Relaxed structures from a DFT study of interstitial F next to interstitial O in SiC (P63mc); 4H polytype

They can include metastable forms, forms that only their symmetry keeps from distorting, and reference structures, such as a clean host or a free molecule. Many lattices were held, and may come from another functional. Learned potentials proposed many of the starting structures, and made any amorphous part.

A supercell with the defect (48 C, 1 F, 1 O and 48 Si atoms, charge -1), relaxed in r2SCAN:
98
Lattice="9.2337 5.3311 0 -9.2337 5.3311 0 0 5.3311 10.0772" pbc="T T T"
Si -4.652 7.968 0.01
Si 1.575 7.968 0.011
Si -1.539 2.7 0.105
Si 6.1 5.267 0.118
Si 0.056 10.598 0.118
C 1.533 2.655 1.88
C -6.162 5.325 1.882
C -3.082 5.339 1.881
C 0.005 5.339 1.882
C 3.085 5.324 1.882
C -4.643 7.99 1.896
C -1.538 8.004 1.881
C 1.566 7.99 1.897
C 4.624 7.987 1.879
C -1.539 2.725 1.988
C 6.116 5.314 1.973
C 0.04 10.645 1.974
Si 0.001 1.788 2.549
Si -4.623 4.434 2.495
Si 1.547 4.434 2.496
Si -1.538 4.476 2.548
Si -6.166 7.096 2.525
Si -3.09 7.118 2.494
Si 0.015 7.118 2.494
Si 3.09 7.096 2.525
Si 6.157 7.119 2.548
Si -1.538 9.783 2.527
Si 4.596 4.425 2.559
Si 1.562 9.756 2.56
C 1.564 4.429 4.372
C -1.538 4.471 4.419
C -6.158 7.101 4.419
C -3.086 7.128 4.366
C 0.011 7.128 4.366
C 3.082 7.101 4.419
C 6.149 7.117 4.43
C -4.626 9.768 4.439
C -1.538 9.816 4.386
C 1.55 9.769 4.44
C 4.595 9.76 4.372
C 0.009 12.448 4.431
Si -1.538 8.043 4.941
Si -3.119 5.341 4.959
Si 0.042 5.341 4.959
Si 3.076 5.327 5.047
Si -7.691 8.001 5.049
Si -4.617 7.994 5.042
Si 1.541 7.995 5.042
Si 4.614 8.001 5.049
Si 7.695 8.008 5.042
Si -3.081 10.671 5.044
Si 0.004 10.671 5.045
Si 3.081 10.659 5.047
C 0.094 5.355 6.781
C -1.539 8.061 6.755
C 6.061 10.685 6.783
C -4.616 8.003 6.93
C 1.537 8.004 6.93
C 4.614 8.004 6.931
C -6.152 10.665 6.932
C -3.081 10.664 6.93
C 0.002 10.665 6.93
C 3.073 10.665 6.933
C -1.54 13.302 6.907
C 1.54 13.336 6.931
Si -1.539 6.199 7.208
Si 1.537 6.227 7.534
Si -3.054 8.877 7.534
Si -0.025 8.878 7.534
Si -1.54 11.553 7.546
Si 4.617 11.558 7.535
Si -6.156 8.888 7.557
Si 3.076 8.887 7.557
Si 6.171 8.926 7.561
Si -4.617 11.559 7.555
Si 1.536 11.56 7.555
Si -0.018 14.258 7.562
F 7.696 10.008 8.264
O -1.535 6.844 8.702
C 1.514 6.205 9.443
C -1.54 11.548 9.446
C 4.64 11.536 9.444
C 6.091 8.841 9.491
C -6.141 8.871 9.452
C -3.065 8.89 9.459
C -0.014 8.891 9.46
C 3.062 8.87 9.452
C -4.634 11.534 9.453
C 1.554 11.535 9.453
C 0.063 14.171 9.491
C -1.541 6.189 9.976
Si -4.594 7.987 10.064
Si 1.516 7.987 10.064
Si -6.168 10.646 10.065
Si 3.089 10.646 10.065
Si -3.081 10.66 10.067
Si 0.003 10.661 10.068
Si -1.539 13.323 10.069

A supercell with the defect (48 C, 1 F, 1 O and 48 Si atoms, charge -1), relaxed in HSE06:
98
Lattice="9.2337 5.3311 0 -9.2337 5.3311 0 0 5.3311 10.0772" pbc="T T T"
Si -4.652 7.968 0.01
Si 1.575 7.969 0.01
Si -1.539 2.705 0.113
Si 6.101 5.27 0.116
Si 0.055 10.6 0.117
C 1.533 2.656 1.88
C -6.163 5.325 1.882
C -3.082 5.339 1.882
C 0.005 5.339 1.882
C 3.085 5.325 1.882
C -4.643 7.991 1.896
C -1.539 8.004 1.88
C 1.566 7.991 1.897
C 4.623 7.987 1.88
C -1.538 2.726 1.992
C 6.117 5.315 1.972
C 0.039 10.646 1.973
Si 0.001 1.788 2.549
Si -4.624 4.434 2.495
Si 1.547 4.434 2.495
Si -1.538 4.477 2.55
Si -6.166 7.097 2.525
Si -3.09 7.118 2.493
Si 0.014 7.119 2.493
Si 3.09 7.096 2.525
Si 6.157 7.119 2.548
Si -1.538 9.784 2.525
Si 4.597 4.425 2.559
Si 1.562 9.757 2.559
C 1.564 4.428 4.372
C -1.538 4.471 4.42
C -6.158 7.1 4.419
C -3.086 7.127 4.366
C 0.011 7.127 4.366
C 3.082 7.101 4.419
C 6.149 7.116 4.431
C -4.626 9.767 4.439
C -1.538 9.815 4.385
C 1.55 9.769 4.44
C 4.594 9.76 4.371
C 0.009 12.448 4.432
Si -1.538 8.042 4.94
Si -3.119 5.341 4.958
Si 0.043 5.341 4.958
Si 3.076 5.327 5.047
Si -7.691 8 5.05
Si -4.617 7.994 5.042
Si 1.541 7.994 5.043
Si 4.614 8 5.049
Si 7.695 8.007 5.042
Si -3.081 10.67 5.044
Si 0.004 10.67 5.045
Si 3.081 10.659 5.047
C 0.094 5.353 6.782
C -1.539 8.058 6.754
C 6.061 10.684 6.783
C -4.616 8.003 6.93
C 1.537 8.004 6.93
C 4.615 8.004 6.932
C -6.151 10.665 6.932
C -3.081 10.662 6.93
C 0.002 10.663 6.931
C 3.073 10.664 6.933
C -1.54 13.302 6.908
C 1.54 13.336 6.932
Si -1.539 6.197 7.207
Si 1.538 6.227 7.535
Si -3.053 8.875 7.535
Si -0.027 8.875 7.536
Si -1.54 11.551 7.546
Si 4.616 11.558 7.535
Si -6.157 8.887 7.557
Si 3.077 8.887 7.557
Si 6.172 8.926 7.561
Si -4.616 11.558 7.555
Si 1.535 11.56 7.555
Si -0.019 14.258 7.562
F 7.695 10.007 8.266
O -1.535 6.841 8.701
C 1.515 6.205 9.443
C -1.54 11.549 9.447
C 4.639 11.536 9.444
C 6.092 8.842 9.49
C -6.141 8.871 9.452
C -3.064 8.89 9.46
C -0.015 8.89 9.461
C 3.062 8.871 9.452
C -4.633 11.534 9.453
C 1.554 11.535 9.454
C 0.063 14.173 9.491
C -1.541 6.197 9.964
Si -4.594 7.987 10.064
Si 1.517 7.987 10.064
Si -6.168 10.647 10.064
Si 3.09 10.647 10.065
Si -3.08 10.661 10.067
Si 0.003 10.662 10.067
Si -1.539 13.324 10.067

A supercell with the defect (48 C, 1 F, 1 O and 48 Si atoms, charge -1), relaxed in PBEsol:
98
Lattice="9.2337 5.3311 0 -9.2337 5.3311 0 0 5.3311 10.0772" pbc="T T T"
Si -4.655 7.966 0.011
Si 1.578 7.967 0.011
Si -1.539 2.714 0.12
Si 6.099 5.266 0.114
Si 0.057 10.597 0.115
C 1.533 2.655 1.879
C -6.163 5.325 1.881
C -3.083 5.339 1.881
C 0.005 5.34 1.882
C 3.085 5.325 1.881
C -4.644 7.991 1.897
C -1.539 8.005 1.879
C 1.567 7.991 1.898
C 4.624 7.986 1.878
C -1.538 2.727 1.997
C 6.116 5.316 1.973
C 0.041 10.647 1.974
Si 0.002 1.787 2.549
Si -4.624 4.433 2.493
Si 1.548 4.433 2.493
Si -6.166 7.096 2.526
Si -3.09 7.119 2.491
Si 0.015 7.12 2.492
Si 3.091 7.095 2.526
Si 6.157 7.118 2.548
Si -1.538 9.785 2.523
Si 4.595 4.424 2.561
Si -1.538 4.482 2.551
Si 1.564 9.756 2.561
C 1.566 4.427 4.369
C -1.538 4.472 4.422
C -6.157 7.1 4.42
C -3.086 7.128 4.366
C 0.011 7.128 4.365
C 3.082 7.1 4.42
C 6.149 7.116 4.431
C -4.626 9.767 4.44
C -1.537 9.819 4.384
C 1.55 9.768 4.442
C 4.593 9.758 4.369
C 0.009 12.448 4.432
Si -1.538 8.044 4.935
Si -3.12 5.341 4.955
Si 0.044 5.34 4.954
Si 3.075 5.327 5.048
Si -4.617 7.993 5.044
Si 1.54 7.994 5.045
Si 4.613 8 5.05
Si 7.695 8.008 5.041
Si -3.081 10.67 5.045
Si 0.005 10.671 5.046
Si 3.082 10.658 5.049
Si -7.69 8 5.05
C 0.095 5.35 6.781
C -1.539 8.062 6.753
C 6.059 10.681 6.783
C -4.615 8.003 6.932
C 1.536 8.004 6.932
C 4.614 8.003 6.932
C -6.152 10.664 6.933
C -3.082 10.662 6.931
C 0.002 10.663 6.932
C 3.073 10.664 6.934
C -1.54 13.302 6.909
C 1.54 13.336 6.932
Si -1.539 6.2 7.192
Si 1.537 6.227 7.537
Si -3.052 8.875 7.538
Si -0.027 8.876 7.538
Si -1.54 11.551 7.546
Si 4.616 11.558 7.537
Si -6.157 8.887 7.558
Si 3.076 8.887 7.558
Si 6.169 8.923 7.561
Si -4.617 11.558 7.555
Si 1.536 11.559 7.555
Si -0.016 14.256 7.561
F 7.696 10.009 8.278
O -1.532 6.851 8.699
C 1.513 6.205 9.442
C -1.54 11.549 9.446
C 4.64 11.536 9.443
C 6.09 8.839 9.489
C -6.14 8.87 9.451
C -3.064 8.891 9.46
C -0.015 8.893 9.461
C 3.061 8.87 9.452
C -4.635 11.533 9.453
C 1.555 11.534 9.453
C 0.065 14.169 9.49
C -1.541 6.198 9.967
Si -4.593 7.986 10.063
Si 1.516 7.986 10.063
Si -6.17 10.645 10.064
Si 3.091 10.646 10.065
Si -3.081 10.662 10.067
Si 0.004 10.664 10.067
Si -1.539 13.325 10.065

A supercell with the defect (48 C, 1 F, 1 O and 48 Si atoms, charge -1), relaxed in RPBE:
98
Lattice="9.2337 5.3311 0 -9.2337 5.3311 0 0 5.3311 10.0772" pbc="T T T"
Si -4.656 7.965 0.012
Si 1.579 7.966 0.012
Si -1.539 2.713 0.119
Si 6.098 5.265 0.117
Si 0.058 10.596 0.118
C 1.533 2.654 1.879
C -6.163 5.325 1.881
C -3.083 5.339 1.881
C 0.005 5.34 1.882
C 3.085 5.324 1.881
C -4.645 7.99 1.897
C -1.539 8.005 1.88
C 1.568 7.991 1.898
C 4.624 7.986 1.878
C -1.538 2.727 1.998
C 6.115 5.315 1.975
C 0.042 10.646 1.976
Si 0.002 1.787 2.55
Si -4.624 4.433 2.493
Si 1.548 4.433 2.493
Si -6.167 7.095 2.526
Si -3.091 7.119 2.492
Si 0.015 7.12 2.492
Si 3.091 7.095 2.526
Si 6.156 7.118 2.548
Si -1.538 9.785 2.523
Si 4.595 4.424 2.561
Si -1.538 4.482 2.551
Si 1.564 9.755 2.562
C 1.566 4.427 4.369
C -1.538 4.472 4.422
C -6.157 7.099 4.42
C -3.086 7.128 4.365
C 0.011 7.128 4.365
C 3.082 7.1 4.42
C 6.148 7.117 4.431
C -4.626 9.767 4.441
C -1.537 9.82 4.383
C 1.551 9.768 4.443
C 4.592 9.758 4.369
C 0.01 12.448 4.432
Si -1.538 8.045 4.933
Si -3.12 5.341 4.954
Si 0.044 5.341 4.953
Si 3.075 5.327 5.048
Si -7.69 8 5.05
Si -4.617 7.993 5.044
Si 1.541 7.993 5.044
Si 4.613 8 5.049
Si 7.695 8.008 5.041
Si -3.082 10.671 5.045
Si 0.005 10.671 5.046
Si 3.082 10.658 5.049
C -1.539 8.067 6.75
C 0.097 5.35 6.779
C 6.058 10.681 6.781
C -4.615 8.003 6.932
C 1.536 8.004 6.932
C 4.613 8.003 6.931
C -6.152 10.664 6.933
C -3.082 10.663 6.931
C 0.003 10.664 6.932
C 3.073 10.664 6.934
C -1.54 13.3 6.907
C 1.541 13.335 6.931
Si -1.539 6.205 7.187
Si 1.537 6.227 7.536
Si -3.053 8.877 7.537
Si -0.027 8.878 7.538
Si -1.54 11.551 7.547
Si 4.616 11.558 7.537
Si -6.156 8.887 7.558
Si 3.076 8.887 7.558
Si 6.168 8.922 7.56
Si -4.617 11.558 7.555
Si 1.536 11.56 7.556
Si -0.015 14.254 7.56
F 7.695 10.003 8.275
O -1.533 6.854 8.696
C 1.513 6.204 9.442
C -1.54 11.549 9.446
C 4.641 11.536 9.443
C 6.087 8.837 9.491
C -6.139 8.87 9.452
C -3.065 8.893 9.46
C -0.014 8.894 9.461
C 3.061 8.87 9.452
C -4.635 11.533 9.452
C 1.556 11.534 9.453
C 0.067 14.168 9.491
C -1.541 6.196 9.976
Si -4.592 7.987 10.063
Si 1.515 7.986 10.063
Si -6.17 10.645 10.064
Si 3.091 10.646 10.064
Si -3.081 10.663 10.067
Si 0.004 10.664 10.067
Si -1.539 13.324 10.066
